Relaxed structures: P42/nmc HgI2(001) on I23 Bi12GeO20(100)

5 cells of HgI2(001) on 1 of Bi12GeO20(100), with [120] along [001]; the film is strained by +2.7% and +2.7% in the plane and −3.7% along its normal. The learned potential PET-MAD placed the film on the substrate, for up to three pairs of terminations. DFT then relaxed up to 6 Å on each side of the interface, with the rest of the substrate held and the rest of the film rigid, and the same atoms of each slab alone.

The interface (48 Bi, 4 Ge, 20 Hg, 40 I and 80 O atoms), relaxed in r2SCAN+rVV10:
192
Lattice="10.1127 0 0 0 10.1127 0 0 0 57.6" pbc="T T F"
O 3.459 5.045 7.232
O 6.66 5.067 7.235
Bi 6.849 0.262 7.734
Bi 5 3.392 7.689
Bi 5.116 6.715 7.689
Bi 3.261 9.844 7.737
O 7.903 2.098 8.058
O 2.202 8.006 8.053
O 0.222 3.726 8.189
O 9.889 6.387 8.189
O 5.136 1.267 8.379
O 4.972 8.838 8.385
Bi 1.959 4.95 8.735
Bi 8.158 5.164 8.741
O 3.146 3.088 8.937
O 6.968 7.024 8.941
Bi 9.818 1.906 9.001
Bi 0.289 8.207 9.002
O 2.481 0.173 9.603
O 7.629 9.938 9.602
O 5.867 3.922 9.701
O 4.243 6.187 9.699
Bi 3.268 1.909 10.735
Bi 6.843 8.205 10.735
O 8.792 2.553 10.775
Ge 5.055 5.056 10.798
O 1.318 7.559 10.773
Bi 6.854 1.759 11.038
O 1.328 2.568 11.021
O 8.782 7.541 11.025
Bi 3.256 8.353 11.038
O 3.977 4.139 11.828
O 6.13 5.974 11.831
O 7.649 0.158 12.262
O 2.467 9.956 12.259
Bi 8.288 4.904 12.645
Bi 1.825 5.208 12.645
Bi 0.152 1.771 12.699
Bi 9.961 8.342 12.699
O 7.036 3.077 12.854
O 3.077 7.036 12.854
O 4.934 1.349 13.374
O 9.99 3.708 13.431
O 0.123 6.405 13.431
O 5.179 8.764 13.374
O 1.98 1.98 13.951
O 8.133 8.133 13.951
Bi 5.208 3.286 14.106
Bi 4.904 6.827 14.106
Bi 3.231 0.152 14.16
Bi 6.881 9.961 14.16
O 2.557 4.934 14.582
O 7.556 5.179 14.582
O 9.09 1.023 14.907
O 1.023 9.09 14.907
O 6.405 2.5 15.808
Bi 1.771 3.231 15.778
Bi 8.342 6.881 15.778
O 3.708 7.613 15.808
Ge 0 0 15.931
O 3.708 2.5 16.053
Bi 8.342 3.231 16.083
Bi 1.771 6.881 16.083
O 6.405 7.613 16.053
O 1.023 1.023 16.953
O 9.09 9.09 16.953
O 7.556 4.934 17.279
O 2.557 5.179 17.279
Bi 6.881 0.152 17.701
Bi 3.231 9.961 17.701
Bi 4.904 3.286 17.756
Bi 5.208 6.827 17.756
O 8.133 1.98 17.91
O 1.98 8.133 17.91
O 0.123 3.708 18.43
O 9.99 6.405 18.43
O 5.179 1.349 18.487
O 4.934 8.764 18.487
O 3.077 3.077 19.007
O 7.036 7.036 19.007
Bi 9.961 1.771 19.162
Bi 1.825 4.904 19.216
Bi 8.288 5.208 19.216
Bi 0.152 8.342 19.162
O 2.5 0.123 19.638
O 7.613 9.99 19.638
O 6.079 4.033 19.964
O 4.033 6.079 19.964
Bi 3.286 1.825 20.835
Bi 6.827 8.288 20.835
O 8.764 2.557 20.864
O 1.349 7.556 20.864
Ge 5.056 5.056 20.987
Bi 6.827 1.825 21.139
O 1.349 2.557 21.109
O 8.764 7.556 21.109
Bi 3.286 8.288 21.139
O 3.97 4.064 21.982
O 6.143 6.047 21.983
O 7.614 0.188 22.393
O 2.499 9.925 22.394
Bi 8.094 4.96 22.717
Bi 2.019 5.151 22.716
Bi 0.144 1.715 22.784
O 6.871 3.245 22.791
O 3.243 6.865 22.79
Bi 9.97 8.398 22.781
O 4.977 1.317 23.512
O 5.134 8.795 23.513
O 9.627 3.53 23.704
O 0.484 6.58 23.701
O 1.946 2.009 24.014
O 8.166 8.107 24.008
Bi 3.305 0.078 24.339
Bi 6.809 10.033 24.337
Bi 5.155 3.214 24.423
Bi 4.959 6.899 24.427
O 2.493 4.981 24.765
O 7.617 5.126 24.765
O 9.261 1.162 24.974
O 0.851 8.945 24.971
O 6.745 2.364 25.537
O 3.365 7.747 25.535
Bi 8.563 3.282 25.644
Bi 1.547 6.827 25.642
O 3.871 2.243 26.004
Bi 1.924 2.82 25.993
Bi 8.195 7.291 25.988
O 6.247 7.869 26.004
Ge 0.001 10.109 26.026
O 1.253 0.884 26.847
O 8.87 9.219 26.856
I 5.184 0.038 28.442
I 3.289 4.226 28.94
I 7.083 5.944 29.026
I 1.213 8.07 29.042
I 9.209 2.148 29.07
Hg 4.253 1.851 30.313
Hg 6.094 8.321 30.318
Hg 0.126 0.009 30.63
Hg 2.2 6.059 30.802
Hg 8.191 4.056 30.879
I 2.22 1.113 32.174
I 8.109 9.139 32.181
I 6.025 2.99 32.285
I 4.277 7.245 32.274
I 0.127 5.137 32.458
I 5.17 0.06 34.871
I 9.216 2.083 34.871
I 3.148 4.105 34.871
I 7.193 6.128 34.871
I 1.125 8.15 34.871
Hg 7.193 1.071 36.575
Hg 1.125 3.094 36.575
Hg 5.17 5.117 36.575
Hg 9.216 7.139 36.575
Hg 3.148 9.162 36.575
I 2.137 1.071 38.279
I 6.182 3.094 38.279
I 0.114 5.117 38.279
I 4.159 7.139 38.279
I 8.204 9.162 38.279
I 5.17 0.06 40.922
I 9.216 2.083 40.922
I 3.148 4.105 40.922
I 7.193 6.128 40.922
I 1.125 8.15 40.922
Hg 0.114 0.06 42.626
Hg 4.159 2.083 42.626
Hg 8.204 4.105 42.626
Hg 2.137 6.128 42.626
Hg 6.182 8.15 42.626
I 2.137 1.071 44.329
I 6.182 3.094 44.329
I 0.114 5.117 44.329
I 4.159 7.139 44.329
I 8.204 9.162 44.329
I 5.171 0.063 46.929
I 9.216 2.086 46.929
I 3.148 4.109 46.929
I 7.193 6.131 46.929
I 1.125 8.154 46.929
Hg 7.183 1.085 48.638
Hg 1.115 3.107 48.638
Hg 5.16 5.13 48.638
Hg 9.205 7.152 48.638
Hg 3.138 9.175 48.638
I 2.146 1.09 50.345
I 6.191 3.113 50.345
I 0.124 5.135 50.345
I 4.169 7.158 50.345
I 8.214 9.181 50.345

The strained slab of P42/nmc HgI2(001) alone (20 Hg and 40 I atoms), relaxed in r2SCAN+rVV10:
60
Lattice="10.1127 0 0 0 10.1127 0 0 0 34.56" pbc="T T F"
I 10.028 0.059 6.547
I 5.981 2.079 6.544
I 1.937 4.103 6.546
I 8.004 6.124 6.543
I 3.96 8.149 6.543
Hg 9.021 8.144 8.247
Hg 4.977 0.051 8.251
Hg 0.932 2.077 8.254
Hg 6.998 4.097 8.25
Hg 2.954 6.123 8.251
I 2.954 1.067 9.961
I 9.018 3.088 9.96
I 4.975 5.111 9.96
I 0.93 7.136 9.958
I 6.999 9.157 9.959
I 10.029 0.052 12.543
I 5.984 2.075 12.543
I 1.939 4.097 12.543
I 8.007 6.12 12.543
I 3.961 8.142 12.543
Hg 8.007 1.063 14.247
Hg 3.961 3.086 14.247
Hg 10.029 5.108 14.247
Hg 5.984 7.131 14.247
Hg 1.939 9.153 14.247
I 2.95 1.063 15.951
I 9.018 3.086 15.951
I 4.973 5.108 15.951
I 0.928 7.131 15.951
I 6.995 9.153 15.951
I 10.029 0.052 18.594
I 5.984 2.075 18.594
I 1.939 4.097 18.594
I 8.007 6.12 18.594
I 3.961 8.142 18.594
Hg 4.973 0.052 20.298
Hg 0.928 2.075 20.298
Hg 6.995 4.097 20.298
Hg 2.95 6.12 20.298
Hg 9.018 8.142 20.298
I 2.95 1.063 22.001
I 9.018 3.086 22.001
I 4.973 5.108 22.001
I 0.928 7.131 22.001
I 6.995 9.153 22.001
I 10.029 0.055 24.601
I 5.984 2.078 24.601
I 1.939 4.1 24.601
I 8.006 6.123 24.601
I 3.961 8.145 24.601
Hg 8.017 1.077 26.31
Hg 3.972 3.099 26.31
Hg 10.039 5.122 26.31
Hg 5.994 7.144 26.31
Hg 1.949 9.167 26.31
I 2.941 1.082 28.017
I 9.008 3.105 28.017
I 4.963 5.127 28.017
I 0.918 7.15 28.017
I 6.986 9.172 28.017

The interface (48 Bi, 4 Ge, 20 Hg, 40 I and 80 O atoms), relaxed in r2SCAN+rVV10:
192
Lattice="10.1127 0 0 0 10.1127 0 0 0 57.6" pbc="T T F"
O 8.972 1.001 7.053
O 1.145 9.11 7.057
Ge 0.001 0 7.892
O 6.221 2.245 7.948
Bi 8.149 2.859 7.89
Bi 1.971 7.251 7.885
O 3.896 7.87 7.955
Bi 1.538 3.21 8.272
Bi 8.581 6.895 8.272
O 3.36 2.311 8.458
O 6.755 7.786 8.457
O 0.919 1.095 8.963
O 9.195 9.016 8.962
O 7.653 5.002 9.12
O 2.462 5.104 9.118
Bi 4.951 3.212 9.533
Bi 5.166 6.891 9.536
Bi 6.803 0.087 9.583
Bi 3.314 10.018 9.584
O 8.195 2.045 9.867
O 1.918 8.063 9.864
O 0.509 3.506 10.205
O 9.601 6.607 10.207
O 5.13 1.319 10.452
O 4.985 8.787 10.454
Bi 9.955 1.7 11.134
Bi 0.159 8.413 11.133
O 3.253 3.267 11.158
Bi 2.003 4.959 11.179
Bi 8.112 5.151 11.181
O 6.859 6.84 11.16
O 2.491 0.169 11.534
O 7.625 9.943 11.533
O 6.146 4.064 11.944
O 3.967 6.046 11.941
Bi 3.286 1.825 12.783
O 8.764 2.557 12.812
O 1.349 7.556 12.812
Bi 6.827 8.288 12.783
Ge 5.056 5.056 12.935
Bi 6.827 1.825 13.087
O 1.349 2.557 13.057
O 8.764 7.556 13.057
Bi 3.286 8.288 13.087
O 4.033 4.033 13.958
O 6.079 6.079 13.958
O 7.613 0.123 14.283
O 2.5 9.99 14.283
Bi 8.288 4.904 14.705
Bi 1.825 5.208 14.705
Bi 0.152 1.771 14.76
Bi 9.961 8.342 14.76
O 7.036 3.077 14.914
O 3.077 7.036 14.914
O 4.934 1.349 15.435
O 5.179 8.764 15.435
O 9.99 3.708 15.491
O 0.123 6.405 15.491
O 1.98 1.98 16.011
O 8.133 8.133 16.011
Bi 3.231 0.152 16.221
Bi 5.208 3.286 16.166
Bi 4.904 6.827 16.166
Bi 6.881 9.961 16.221
O 2.557 4.934 16.642
O 7.556 5.179 16.642
O 9.09 1.023 16.968
O 1.023 9.09 16.968
Bi 1.771 3.231 17.839
Bi 8.342 6.881 17.839
O 6.405 2.5 17.869
O 3.708 7.613 17.869
Ge 0 0 17.991
O 3.708 2.5 18.114
Bi 8.342 3.231 18.143
Bi 1.771 6.881 18.143
O 6.405 7.613 18.114
O 1.023 1.023 19.014
O 9.09 9.09 19.014
O 7.556 4.934 19.34
O 2.557 5.179 19.34
Bi 6.881 0.152 19.762
Bi 4.904 3.286 19.816
Bi 5.208 6.827 19.816
Bi 3.231 9.961 19.762
O 8.133 1.98 19.971
O 1.98 8.133 19.971
O 5.179 1.349 20.548
O 0.123 3.708 20.491
O 9.99 6.405 20.491
O 4.934 8.764 20.548
O 3.077 3.077 21.068
O 7.036 7.036 21.068
Bi 9.961 1.771 21.222
Bi 0.152 8.342 21.222
Bi 1.825 4.904 21.277
Bi 8.288 5.208 21.277
O 2.466 0.163 21.662
O 7.645 9.951 21.663
O 6.118 4.112 22.041
O 3.993 6.011 22.04
Bi 3.26 1.78 22.879
O 8.78 2.557 22.899
O 1.331 7.557 22.901
Bi 6.849 8.336 22.878
Ge 5.053 5.059 23.058
Bi 6.854 1.858 23.15
O 1.324 2.554 23.156
O 8.786 7.563 23.159
Bi 3.254 8.263 23.153
O 4.191 3.96 24.151
O 5.908 6.154 24.163
O 7.607 0.143 24.329
O 2.494 9.978 24.329
Bi 0.331 1.9 24.949
O 6.945 3.049 24.939
O 3.158 7.077 24.946
Bi 9.773 8.222 24.954
Bi 8.175 4.884 25.141
Bi 1.927 5.24 25.138
O 4.989 1.268 25.56
O 5.113 8.853 25.564
O 9.919 3.724 25.746
O 0.188 6.4 25.753
O 2.237 2.135 25.887
O 7.868 7.989 25.893
Bi 5.099 3.384 26.141
Bi 4.998 6.738 26.148
Bi 3.26 0.267 26.218
Bi 6.842 9.857 26.219
O 6.772 4.948 26.697
O 3.337 5.166 26.689
I 10.061 0.011 28.94
I 1.977 3.942 28.932
I 8.017 6.228 28.933
I 6.051 2.044 29.309
I 3.956 8.088 29.307
Hg 0.857 2.128 30.692
Hg 9.058 8.038 30.731
Hg 7.104 4.357 30.771
Hg 2.815 5.81 30.795
Hg 4.96 0.017 31.055
I 2.832 1.06 32.516
I 8.989 3.079 32.467
I 4.981 5.099 32.485
I 0.99 7.151 32.482
I 7.131 9.171 32.533
I 10.043 0.048 35.069
I 5.997 2.071 35.069
I 1.952 4.093 35.069
I 8.02 6.116 35.069
I 3.975 8.139 35.069
Hg 8.02 1.06 36.773
Hg 3.975 3.082 36.773
Hg 10.043 5.105 36.773
Hg 5.997 7.127 36.773
Hg 1.952 9.15 36.773
I 2.964 1.06 38.477
I 9.031 3.082 38.477
I 4.986 5.105 38.477
I 0.941 7.127 38.477
I 7.009 9.15 38.477
I 10.043 0.048 41.12
I 5.997 2.071 41.12
I 1.952 4.093 41.12
I 8.02 6.116 41.12
I 3.975 8.139 41.12
Hg 4.986 0.048 42.824
Hg 0.941 2.071 42.824
Hg 7.009 4.093 42.824
Hg 2.964 6.116 42.824
Hg 9.031 8.139 42.824
I 2.964 1.06 44.527
I 9.031 3.082 44.527
I 4.986 5.105 44.527
I 0.941 7.127 44.527
I 7.009 9.15 44.527
I 10.042 0.052 47.127
I 5.997 2.074 47.127
I 1.952 4.097 47.127
I 8.02 6.119 47.127
I 3.975 8.142 47.127
Hg 8.03 1.073 48.836
Hg 3.985 3.095 48.836
Hg 10.053 5.118 48.836
Hg 6.008 7.141 48.836
Hg 1.963 9.163 48.836
I 2.954 1.079 50.543
I 9.021 3.101 50.543
I 4.976 5.124 50.543
I 0.931 7.146 50.543
I 6.999 9.169 50.543
